Relaxed surfaces of TiScSn2Pd2 (P-4m2)

Miller indices refer to the conventional cell with roughly a = 4.4 Å, c = 6.2 Å. A slab's termination, or an adsorbate's site, needn't be the most stable one. Unless it was free, the lattice is the bulk crystal's, which may come from another functional.

A (001) slab (12 Pd, 6 Sc, 12 Sn and 6 Ti atoms), relaxed in LDA with the first 22 atoms held:
36
Lattice="6.1656 0 0 0 6.1656 0 0 0 33.4164" pbc="T T F"
Sn 0 0 12.021
Sc 3.083 0 12.021
Sc 0 3.083 12.021
Sn 3.083 3.083 12.021
Pd 4.624 1.541 13.622
Pd 1.541 4.624 13.622
Ti 0 0 15.107
Sn 3.083 0 15.107
Sn 0 3.083 15.107
Ti 3.083 3.083 15.107
Pd 1.541 1.541 16.593
Pd 4.624 4.624 16.593
Sn 0 0 18.194
Sc 3.083 0 18.194
Sc 0 3.083 18.194
Sn 3.083 3.083 18.194
Pd 4.624 1.541 19.794
Pd 1.541 4.624 19.794
Ti 0 0 21.28
Sn 3.083 0 21.28
Sn 0 3.083 21.28
Ti 3.083 3.083 21.28
Pd 4.624 1.541 7.725
Sn 0.188 3.27 8.789
Sn 2.895 5.978 8.789
Ti 6.058 0.107 9.122
Ti 3.19 2.976 9.122
Pd 1.541 1.541 10.396
Pd 4.624 4.624 10.396
Pd 1.541 1.541 22.777
Pd 4.624 4.624 22.777
Sc 0.025 3.108 24.333
Sc 3.058 6.141 24.333
Sn 6.091 0.074 24.365
Sn 3.157 3.008 24.365
Pd 1.541 4.624 25.713

A (001) slab (6 Pd, 3 Sc, 6 Sn and 3 Ti atoms), relaxed in LDA with the first 9 atoms held:
18
Lattice="4.3597 0 0 0 4.3597 0 0 0 31.8157" pbc="T T F"
Sn 0 0 12.021
Sc 2.18 2.18 12.021
Pd 2.18 0 13.622
Ti 0 0 15.107
Sn 2.18 2.18 15.107
Pd 0 2.18 16.593
Sn 0 0 18.194
Sc 2.18 2.18 18.194
Pd 2.18 0 19.794
Pd 2.18 0 7.562
Sn 2.18 2.18 8.89
Ti 0 0 9.023
Pd 0 2.18 10.403
Ti 0 0 21.244
Sn 2.18 2.18 21.294
Pd 0 2.18 22.767
Sn 0 0 24.328
Sc 2.18 2.18 24.354

A (110) slab (10 Pd, 5 Sc, 10 Sn and 5 Ti atoms), relaxed in LDA:
30
Lattice="6.1721 0 0 0 6.1656 0 0 0 30.3139" pbc="T T F"
Pd 4.751 1.669 7.708
Sn 2.949 3.206 8.923
Sn 0.137 6.012 8.888
Sc 3.19 0.089 9.052
Ti 6.134 3.024 9.156
Pd 1.476 1.508 10.517
Pd 4.683 4.623 10.517
Sn 0.004 3.073 12.09
Sc 3.088 3.072 12.072
Ti 0.008 6.153 12.082
Sn 3.09 6.153 12.077
Pd 4.69 1.53 13.611
Pd 1.489 4.613 13.608
Ti 0 3.073 15.157
Sn 3.086 3.07 15.157
Sn 0 6.151 15.157
Sc 3.086 6.155 15.157
Pd 1.482 1.53 16.703
Pd 4.683 4.613 16.706
Sc 3.084 3.072 18.242
Sn 6.168 3.073 18.224
Sn 3.083 6.153 18.237
Ti 6.164 6.153 18.232
Pd 4.696 1.508 19.797
Pd 1.489 4.623 19.797
Ti 0.038 3.024 21.158
Sc 2.982 0.089 21.262
Sn 3.224 3.206 21.391
Sn 6.035 6.012 21.426
Pd 1.422 1.669 22.606

A (101) slab (8 Pd, 4 Sc, 8 Sn and 4 Ti atoms), relaxed in LDA with the first 12 atoms held:
24
Lattice="4.3597 0 0 0 7.5566 0 0 0 27.3633" pbc="T T F"
Sc 2.18 1.263 11.011
Ti 0 5.041 11.011
Pd 0 2.57 11.934
Pd 2.18 6.255 11.868
Sn 0 0.005 12.791
Sn 2.18 3.784 12.791
Ti 0 2.526 14.572
Sc 2.18 6.304 14.572
Pd 2.18 3.739 15.429
Pd 0 0.055 15.495
Sn 2.18 1.268 16.352
Sn 0 5.047 16.352
Sc 2.18 3.77 7.556
Ti 0 0.035 7.899
Pd 2.18 1.249 8.305
Pd 0 5.068 8.36
Sn 0 2.556 9.24
Sn 2.18 6.281 9.219
Ti 0 0.005 18.124
Sc 2.18 3.797 18.121
Pd 2.18 1.238 18.99
Pd 0 5.078 19.047
Sn 0 2.492 19.676
Sn 2.18 6.339 19.721

A (211) slab (12 Pd, 6 Sc, 12 Sn and 6 Ti atoms), relaxed in LDA with the first 14 atoms held:
36
Lattice="7.5566 0 0 -2.526 8.3504 0 0 0 26.0203" pbc="T T F"
Pd 2.471 5.34 11.134
Pd 3.828 1.108 11.168
Sc 1.263 0.377 11.616
Ti 0 4.552 11.616
Sn 2.521 3.034 12.545
Sn 1.258 7.209 12.545
Pd -0.044 2.303 12.993
Pd -1.213 6.421 13.028
Ti 5.041 1.515 13.475
Sc 3.778 5.691 13.475
Sn -1.258 4.172 14.405
Sn -2.521 8.347 14.405
Pd 3.828 3.384 14.887
Pd 2.471 7.616 14.852
Pd 1.775 7.392 7.813
Sn 1.766 4.864 8.4
Sn 2.84 1.089 8.465
Pd 0.328 0.111 9.359
Pd -0.829 4.301 9.369
Sc 4.053 3.498 9.704
Sc 0.037 6.832 9.663
Ti 1.314 2.716 9.891
Ti 2.829 7.68 9.91
Sn 6.314 1.912 10.637
Sn 5.027 6.061 10.653
Ti 0.033 6.828 15.327
Sc 1.257 2.668 15.355
Sn 3.608 1.085 16.255
Sn 2.527 5.308 16.317
Pd -0.05 4.579 16.701
Pd 1.138 0.293 16.775
Ti 5.012 3.678 17.049
Sc 3.564 8.05 17.207
Sn -1.786 6.247 17.708
Sn -0.118 2.276 18.017
Pd 4.933 1.697 18.46

A (103) slab (24 Pd, 12 Sc, 24 Sn and 12 Ti atoms), relaxed in LDA with the first 28 atoms held:
72
Lattice="8.7194 0 0 0 14.4623 0 0 0 26.0636" pbc="T T F"
Pd 2.18 7.211 11.171
Pd 6.54 7.211 11.171
Pd 0 0.029 11.275
Pd 4.36 0.029 11.275
Ti 0 2.634 11.689
Ti 4.36 2.634 11.689
Sc 2.18 9.865 11.689
Sc 6.54 9.865 11.689
Sn 2.18 0.663 12.619
Sn 6.54 0.663 12.619
Sn 0 7.894 12.619
Sn 4.36 7.894 12.619
Pd 2.18 3.268 13.032
Pd 6.54 3.268 13.032
Pd 0 10.548 13.136
Pd 4.36 10.548 13.136
Sc 2.18 5.923 13.549
Sc 6.54 5.923 13.549
Ti 0 13.154 13.549
Ti 4.36 13.154 13.549
Sn 0 3.951 14.479
Sn 4.36 3.951 14.479
Sn 2.18 11.182 14.479
Sn 6.54 11.182 14.479
Pd 2.18 13.788 14.892
Pd 6.54 13.788 14.892
Pd 0 6.606 14.997
Pd 4.36 6.606 14.997
Pd 2.18 0.895 7.716
Pd 4.373 6.404 7.825
Pd 8.706 6.404 7.825
Sc 2.18 3.46 7.997
Sc 6.54 4.716 7.96
Sn 2.18 7.9 8.499
Sn 6.54 7.914 8.46
Sn 4.541 1.364 8.86
Sn 8.538 1.364 8.86
Pd 0.005 3.946 9.35
Pd 4.355 3.946 9.35
Pd 2.18 10.646 9.366
Pd 6.54 10.653 9.371
Ti 0.002 9.083 9.806
Ti 4.358 9.083 9.806
Sc 6.54 13.722 9.831
Sc 2.18 13.853 9.781
Ti 4.363 6.354 10.13
Ti 8.716 6.354 10.13
Sn 0.016 11.826 10.658
Sn 4.343 11.826 10.658
Sn 2.18 4.525 10.776
Sn 6.54 4.489 10.797
Sc 2.18 1.939 15.421
Ti 0.027 9.171 15.377
Ti 4.332 9.171 15.377
Sc 6.54 1.987 15.485
Sn 0.003 0.026 16.339
Sn 4.357 0.026 16.339
Sn 6.54 7.461 16.361
Sn 2.18 7.159 16.494
Pd 2.18 9.832 16.73
Pd 6.54 10.007 16.765
Pd 0.03 2.739 16.874
Pd 4.329 2.739 16.874
Ti 4.714 5.277 17.068
Ti 8.366 5.277 17.068
Sc 2.18 12.709 17.292
Sc 6.54 12.739 17.317
Sn 2.18 4.276 17.618
Sn 0.019 10.881 17.757
Sn 4.341 10.881 17.757
Sn 6.54 3.35 18.226
Pd 6.54 5.967 18.578

A (100) slab (8 Pd, 4 Sc, 8 Sn and 4 Ti atoms), relaxed in LDA with the first 12 atoms held:
24
Lattice="4.3597 0 0 0 6.1721 0 0 0 30.159" pbc="T T F"
Sn 2.18 0 11.81
Sc 2.18 3.086 11.81
Pd 0 4.687 11.81
Ti 0 0 13.99
Pd 2.18 1.485 13.99
Sn 0 3.086 13.99
Sn 2.18 0 16.169
Sc 2.18 3.086 16.169
Pd 0 4.687 16.169
Ti 0 0 18.349
Pd 2.18 1.485 18.349
Sn 0 3.086 18.349
Sn 2.18 6.151 7.395
Sc 2.18 3.089 7.526
Pd 0 4.691 7.58
Pd 2.18 1.488 9.59
Ti 0 6.162 9.64
Sn 0 3.056 9.668
Pd 0 4.693 20.541
Sn 2.18 6.17 20.51
Sc 2.18 3.068 20.554
Ti 0 0.094 22.495
Pd 2.18 1.527 22.658
Sn 0 3.166 22.825

A (111) slab (20 Pd, 10 Sc, 20 Sn and 10 Ti atoms), relaxed in LDA with the first 24 atoms held:
60
Lattice="7.5566 0 0 2.526 11.2583 0 0 0 28.6896" pbc="T T F"
Ti 2.526 1.129 12.251
Sn 1.268 3.943 12.251
Ti 7.567 6.758 12.251
Sn 6.31 9.572 12.251
Pd 7.612 1.713 12.966
Pd 5.096 7.342 12.966
Sn 5.047 2.255 13.63
Sc 3.789 5.07 13.63
Sn 2.531 7.884 13.63
Sc 8.83 10.699 13.63
Pd 8.781 5.612 14.293
Pd 6.265 11.241 14.293
Sn 1.268 0.567 15.009
Ti 7.567 3.381 15.009
Sn 6.31 6.196 15.009
Ti 5.052 9.01 15.009
Pd 5.096 3.966 15.724
Pd 2.581 9.595 15.724
Sc 3.789 1.693 16.387
Sn 2.531 4.508 16.387
Sc 8.83 7.322 16.387
Sn 7.573 10.137 16.387
Pd 1.224 2.235 17.051
Pd 6.265 7.864 17.051
Pd 2.703 3.16 7.699
Sn 7.681 3.397 7.987
Sc 1.434 0.772 8.248
Sc 5.991 5.677 8.167
Sn 5.737 8.576 8.499
Pd 6.449 1.154 8.862
Pd 3.67 6.734 8.865
Sn 8.607 7.453 9.297
Sn 3.933 1.712 9.48
Ti 2.464 4.597 9.63
Ti 7.668 10.295 9.709
Pd 5.161 10.677 10.106
Pd 7.585 5.15 10.172
Sc 6.348 2.836 10.858
Sn 5.024 5.632 10.929
Sc 3.734 8.414 10.86
Sn 2.643 11.244 10.901
Pd 3.736 3.346 11.536
Pd 8.797 8.981 11.529
Ti 5.05 5.706 17.697
Sn 3.787 8.417 17.74
Sn 6.357 2.803 17.766
Ti 10.069 11.254 17.761
Pd 5.01 0.645 18.527
Pd 2.539 6.14 18.455
Ti 3.836 3.387 18.755
Sn 7.5 6.717 19.145
Sc 6.28 9.592 19.134
Sn 2.427 1.129 19.273
Sc 1.133 3.971 19.252
Pd 6.036 4.614 19.696
Pd 3.669 10.137 19.71
Ti 2.404 7.859 20.247
Sn 8.801 10.667 20.464
Sn 3.7 5.399 20.74
Pd 7.691 8.416 21.096

A (210) slab (24 Pd, 12 Sc, 24 Sn and 12 Ti atoms), relaxed in LDA:
72
Lattice="9.7486 0 0 0 12.3442 0 0 0 26.5984" pbc="T T F"
Sn 0.116 9.351 7.439
Pd 5.147 7.455 7.709
Sn 3.205 0.122 8.237
Sc 3.103 9.221 8.288
Sn 2.969 6.154 8.402
Sc 3.115 3.04 8.548
Pd 7.573 4.811 8.541
Pd 7.91 10.787 8.526
Sn 5.853 2.995 9.347
Ti 1.072 11.072 9.284
Pd 1.119 7.757 9.358
Sn 5.897 9.336 9.379
Ti 5.82 0.045 9.473
Pd 1.14 1.456 9.474
Ti 5.858 6.14 9.613
Sn 8.703 0.145 10.325
Sn 8.866 6.27 10.315
Pd 3.868 10.889 10.31
Sc 8.787 3.172 10.366
Pd 3.924 4.69 10.41
Sc 8.722 9.247 10.39
Ti 1.962 6.185 11.336
Sn 1.977 9.293 11.326
Ti 2.016 0.129 11.417
Pd 6.829 1.561 11.396
Sn 1.947 3.167 11.373
Pd 6.822 7.682 11.373
Pd 0.015 10.932 12.213
Sn 4.877 0.037 12.316
Pd 9.732 4.756 12.306
Sc 4.89 9.321 12.31
Sc 4.912 3.153 12.372
Sn 4.859 6.218 12.392
Ti 7.813 0.043 13.307
Pd 2.96 1.571 13.337
Sn 7.8 3.167 13.315
Ti 7.785 6.215 13.291
Pd 2.889 7.743 13.261
Sn 7.798 9.339 13.284
Sn 0.991 0.046 14.206
Sc 0.937 9.325 14.227
Sc 0.959 3.149 14.289
Sn 0.973 6.21 14.282
Pd 5.866 10.928 14.292
Pd 5.834 4.76 14.385
Pd 8.776 1.509 15.226
Ti 3.833 6.301 15.182
Pd 8.769 7.733 15.202
Sn 3.903 9.339 15.225
Ti 3.887 0.013 15.262
Sn 3.872 3.121 15.272
Sc 6.876 3.075 16.208
Sc 6.811 9.344 16.232
Pd 1.925 10.862 16.188
Sn 6.732 0.098 16.284
Pd 1.981 4.717 16.288
Sn 6.895 6.317 16.273
Ti 9.74 12.313 16.986
Ti 0.03 6.217 17.126
Pd 4.709 7.628 17.124
Pd 4.73 1.585 17.24
Sn 9.701 3.164 17.219
Ti 4.777 4.9 17.314
Sn 9.745 9.168 17.251
Pd 7.688 4.615 18.072
Sc 2.734 9.212 18.05
Pd 8.025 10.983 18.058
Sn 2.88 12.326 18.196
Sc 2.746 3.049 18.31
Sn 2.644 6.294 18.362
Pd 0.702 1.283 18.889
Sn 5.733 3.179 19.159

A (113) slab (24 Pd, 12 Sc, 24 Sn and 12 Ti atoms), relaxed in LDA:
72
Lattice="6.1656 0 0 0 22.2376 0 0 0 25.1677" pbc="T T F"
Pd 1.482 13.209 7.985
Pd 4.461 2.06 8.098
Sn 1.057 10.618 8.14
Sn 2.925 4.294 8.204
Sn 0.042 15.432 8.22
Sc 6.013 4.197 8.43
Sc 3.092 15.355 8.371
Pd 4.487 6.364 8.901
Pd 1.559 17.528 8.865
Sn 0 19.618 8.883
Sn 3.017 8.569 9.056
Ti 3.11 19.618 9.3
Ti 6.077 8.403 9.405
Ti 4.67 21.775 9.39
Pd 4.794 10.584 9.521
Pd 1.652 21.699 9.574
Sn 0.093 1.669 10.03
Sn 3.169 12.748 10.003
Sc 0.015 12.877 10.008
Sc 3.04 1.81 10.104
Pd 4.63 15.008 10.444
Pd 1.484 3.882 10.537
Ti 0.061 17.078 10.839
Ti 3.066 5.94 10.914
Sn 6.139 5.966 10.925
Sn 3.165 17.13 10.89
Pd 4.763 19.252 11.201
Pd 1.57 8.057 11.273
Sc 3.132 10.265 11.67
Sc 0.172 21.377 11.748
Sn 0.076 10.274 11.756
Sn 3.192 21.385 11.772
Pd 4.687 1.299 12.191
Pd 1.562 12.468 12.153
Sn 0.013 14.562 12.548
Ti 3.077 14.555 12.53
Sn 3.096 3.409 12.62
Ti 6.16 3.417 12.638
Pd 4.645 5.503 13.015
Pd 1.604 16.672 12.977
Sn 3.159 7.697 13.412
Sn 0.109 18.823 13.396
Sc 3.254 18.832 13.42
Sc 0.05 7.706 13.498
Pd 4.652 9.914 13.895
Pd 1.68 20.957 13.967
Sn 3.057 12.005 14.242
Sn 0.082 0.841 14.278
Ti 3.144 0.893 14.329
Ti 6.148 12.031 14.254
Pd 4.567 14.09 14.631
Pd 1.547 2.963 14.724
Sc 6.122 16.161 15.064
Sn 3.175 16.302 15.138
Sc 3.098 5.094 15.16
Sn 0.086 5.224 15.165
Pd 1.711 7.387 15.647
Pd 4.735 18.51 15.594
Ti 2.994 9.568 15.762
Ti 1.587 18.433 15.778
Ti 0.027 20.59 15.868
Sn 6.1 9.402 16.111
Pd 4.642 0.444 16.303
Pd 1.405 11.607 16.267
Sn 3.082 20.591 16.284
Sc 2.93 13.774 16.738
Sc 0.009 2.616 16.797
Sn 3.125 2.539 16.948
Sn 4.139 7.353 17.028
Sn 6.008 13.677 16.963
Pd 1.379 15.911 17.07
Pd 4.565 4.762 17.183

A (112) slab (10 Pd, 5 Sc, 10 Sn and 5 Ti atoms), relaxed in LDA:
30
Lattice="6.1656 0 0 0 8.7241 0 0 0 23.7056" pbc="T T F"
Sn 5.985 6.53 7.28
Sn 0.078 2.243 7.521
Pd 1.527 8.672 7.544
Sc 3.074 2.215 7.561
Pd 1.5 4.479 7.646
Ti 3.022 6.562 7.725
Pd 4.638 6.508 9.634
Sc 0.037 8.702 9.637
Sn 3.124 0.031 9.69
Pd 4.635 2.227 9.688
Ti 0.029 4.392 9.699
Sn 3.112 4.356 9.708
Pd 1.569 4.321 11.832
Pd 1.569 0.055 11.873
Sn 0.009 2.188 11.853
Ti 3.107 2.188 11.853
Sn 0.028 6.55 11.853
Sc 3.1 6.55 11.853
Sn 3.112 0.02 13.998
Pd 4.635 2.148 14.018
Sn 3.124 4.345 14.015
Ti 0.029 8.708 14.007
Sc 0.037 4.398 14.069
Pd 4.638 6.592 14.071
Ti 3.022 6.538 15.981
Sc 3.074 2.161 16.144
Pd 1.5 8.621 16.06
Sn 0.078 2.133 16.185
Pd 1.527 4.428 16.162
Sn 5.985 6.57 16.426

A (201) slab (10 Pd, 5 Sc, 10 Sn and 5 Ti atoms), relaxed in LDA with the first 10 atoms held:
30
Lattice="4.3597 0 0 0 13.0915 0 0 0 25.1772" pbc="T T F"
Pd 2.18 5.769 11.028
Sc 2.18 0.732 11.561
Sn 0 7.278 11.561
Pd 0 2.241 12.094
Sn 2.18 3.642 12.589
Ti 0 10.188 12.589
Pd 2.18 11.588 13.083
Sn 0 0.006 13.616
Sc 2.18 6.552 13.616
Pd 0 8.061 14.149
Sc 2.18 2.293 7.603
Pd 0 3.733 8.115
Sn 2.18 5.183 8.418
Ti 0 11.816 8.904
Pd 2.18 0.022 8.96
Sn 0 1.511 9.533
Sc 2.18 7.983 9.551
Pd 0 9.496 10.07
Sn 2.18 10.9 10.517
Ti 0 4.392 10.585
Sn 2.18 9.433 14.587
Ti 0 2.967 14.651
Pd 2.18 4.352 15.161
Sn 0 5.813 15.711
Sc 2.18 12.241 15.706
Pd 0 0.664 16.197
Sn 2.18 2.067 16.383
Ti 0 8.682 16.519
Pd 2.18 10.019 17.123
Sn 0 11.414 17.582
